Relaxed structures from a DFT study of perovskite CaTiO3 with 1 Al for Ti and 1 Ta for Ti in 8 formula units; lowest arrangement found, stress-free

They can include metastable forms, forms that only their symmetry keeps from distorting, and reference structures, such as a clean host or a free molecule. Many lattices were held, and may come from another functional. Learned potentials proposed many of the starting structures, and made any amorphous part.

A crystal, started in the perovskite structure (1 Al, 8 Ca, 24 O, 1 Ta and 6 Ti atoms), loosely relaxed in PBEsol with the lattice free:
40
Lattice="7.6195 -0.0673 0.0002 -0.0673 7.6176 0.0051 0.0002 0.0051 7.5991" pbc="T T T"
O 1.426 1.675 0.013
Ca 3.912 3.623 0.037
Ca 0.138 3.784 0.02
O 5.354 5.426 0.009
Ca 3.908 7.37 0.008
O 3.8 1.561 1.525
O 6.04 -0.049 1.581
O 2.178 3.779 1.606
O 7.558 5.333 1.657
Ti 5.62 1.838 1.94
Ti 1.819 1.899 1.926
Ti 1.844 5.695 1.91
Ti 5.655 5.673 1.908
O 1.603 0.001 2.213
O 5.358 3.757 2.21
O 3.761 5.997 2.156
O -0.002 2.219 2.278
Ca 3.61 -0.001 3.797
Ca 7.454 0.086 3.786
O 5.433 1.455 3.793
O 2.354 2.101 3.798
Ca 7.382 3.953 3.807
Ca 3.645 4.052 3.814
O 1.675 5.371 3.816
O 5.956 5.901 3.796
O 7.593 2.148 5.303
O 5.365 3.748 5.375
O 1.535 7.584 5.407
O 3.742 5.979 5.457
Ta 1.882 1.892 5.707
Al 1.844 5.698 5.706
Ti 5.651 5.656 5.707
Ti 5.703 1.858 5.751
O 6.019 -0.031 6.009
O 2.158 3.817 6.009
O 7.567 5.354 5.955
O 3.795 1.567 6.095
O 5.96 2.259 7.583
O 2.015 6.026 7.599
Ca 0.047 7.347 7.59

A crystal, started in the perovskite structure (AlCa8TaTi6O24), relaxed in PBEsol with the lattice free:
{"group": "P-1", "cell": {"a": 7.597, "b": 7.611, "c": 7.616, "alpha": 90.92, "beta": 90.0, "gamma": 90.06}, "sites": [["Al", "1h", 0.5, 0.5, 0.5], ["Ca", "2i", 0.2585, 0.2842, 0.2473], ["Ca", "2i", 0.2589, 0.2758, 0.7197], ["Ca", "2i", 0.2598, 0.7659, 0.7218], ["Ca", "2i", 0.2608, 0.756, 0.2341], ["O", "2i", 0.0322, 0.5452, 0.2489], ["O", "2i", 0.0329, 0.2481, 0.4526], ["O", "2i", 0.0496, 0.0481, 0.7504], ["O", "2i", 0.0513, 0.7491, 0.9547], ["O", "2i", 0.2485, 0.9573, 0.4647], ["O", "2i", 0.2487, 0.4451, 0.9794], ["O", "2i", 0.2504, 0.0357, 0.0612], ["O", "2i", 0.2516, 0.5237, 0.5327], ["O", "2i", 0.4516, 0.7513, 0.9666], ["O", "2i", 0.453, 0.0365, 0.7518], ["O", "2i", 0.4687, 0.2509, 0.4657], ["O", "2i", 0.4707, 0.5327, 0.2513], ["Ta", "1a", 0, 0, 0], ["Ti", "1b", 0, 0, 0.5], ["Ti", "1c", 0, 0.5, 0], ["Ti", "1d", 0.5, 0, 0], ["Ti", "1e", 0.5, 0.5, 0], ["Ti", "1f", 0.5, 0, 0.5], ["Ti", "1g", 0, 0.5, 0.5]]}

A crystal, started in the perovskite structure (AlCa8TaTi6O24), relaxed in r2SCAN+rVV10 with the lattice free:
{"group": "P-1", "cell": {"a": 7.606, "b": 7.614, "c": 7.62, "alpha": 90.74, "beta": 90.0, "gamma": 90.05}, "sites": [["Al", "1h", 0.5, 0.5, 0.5], ["Ca", "2i", 0.259, 0.2822, 0.2486], ["Ca", "2i", 0.2591, 0.2752, 0.7211], ["Ca", "2i", 0.26, 0.7634, 0.7226], ["Ca", "2i", 0.261, 0.7545, 0.2366], ["O", "2i", 0.0298, 0.5453, 0.2489], ["O", "2i", 0.0311, 0.2481, 0.4526], ["O", "2i", 0.0487, 0.0481, 0.7505], ["O", "2i", 0.0504, 0.7493, 0.9549], ["O", "2i", 0.2486, 0.9598, 0.4643], ["O", "2i", 0.2487, 0.4463, 0.9807], ["O", "2i", 0.2502, 0.0355, 0.06], ["O", "2i", 0.252, 0.523, 0.5295], ["O", "2i", 0.4523, 0.7513, 0.9679], ["O", "2i", 0.4535, 0.0352, 0.7518], ["O", "2i", 0.4707, 0.2514, 0.4674], ["O", "2i", 0.4732, 0.531, 0.2518], ["Ta", "1a", 0, 0, 0], ["Ti", "1b", 0, 0, 0.5], ["Ti", "1c", 0, 0.5, 0], ["Ti", "1d", 0.5, 0, 0], ["Ti", "1e", 0.5, 0.5, 0], ["Ti", "1f", 0.5, 0, 0.5], ["Ti", "1g", 0, 0.5, 0.5]]}

A crystal, started in the perovskite structure (AlCa8TaTi6O24), relaxed in LDA with the lattice free:
{"group": "P-1", "cell": {"a": 7.522, "b": 7.538, "c": 7.545, "alpha": 91.04, "beta": 90.01, "gamma": 90.06}, "sites": [["Al", "1h", 0.5, 0.5, 0.5], ["Ca", "2i", 0.2585, 0.286, 0.2468], ["Ca", "2i", 0.2588, 0.2769, 0.7182], ["Ca", "2i", 0.2596, 0.7677, 0.7205], ["Ca", "2i", 0.2608, 0.757, 0.2322], ["O", "2i", 0.0331, 0.5467, 0.249], ["O", "2i", 0.0338, 0.248, 0.4511], ["O", "2i", 0.0515, 0.0493, 0.7501], ["O", "2i", 0.0533, 0.7486, 0.9536], ["O", "2i", 0.2486, 0.9558, 0.4638], ["O", "2i", 0.2487, 0.443, 0.979], ["O", "2i", 0.2508, 0.0363, 0.0638], ["O", "2i", 0.2518, 0.5243, 0.5335], ["O", "2i", 0.4499, 0.7512, 0.9652], ["O", "2i", 0.4514, 0.0379, 0.7519], ["O", "2i", 0.4678, 0.251, 0.4643], ["O", "2i", 0.4699, 0.5341, 0.2516], ["Ta", "1a", 0, 0, 0], ["Ti", "1b", 0, 0, 0.5], ["Ti", "1c", 0, 0.5, 0], ["Ti", "1d", 0.5, 0, 0], ["Ti", "1e", 0.5, 0.5, 0], ["Ti", "1f", 0.5, 0, 0.5], ["Ti", "1g", 0, 0.5, 0.5]]}
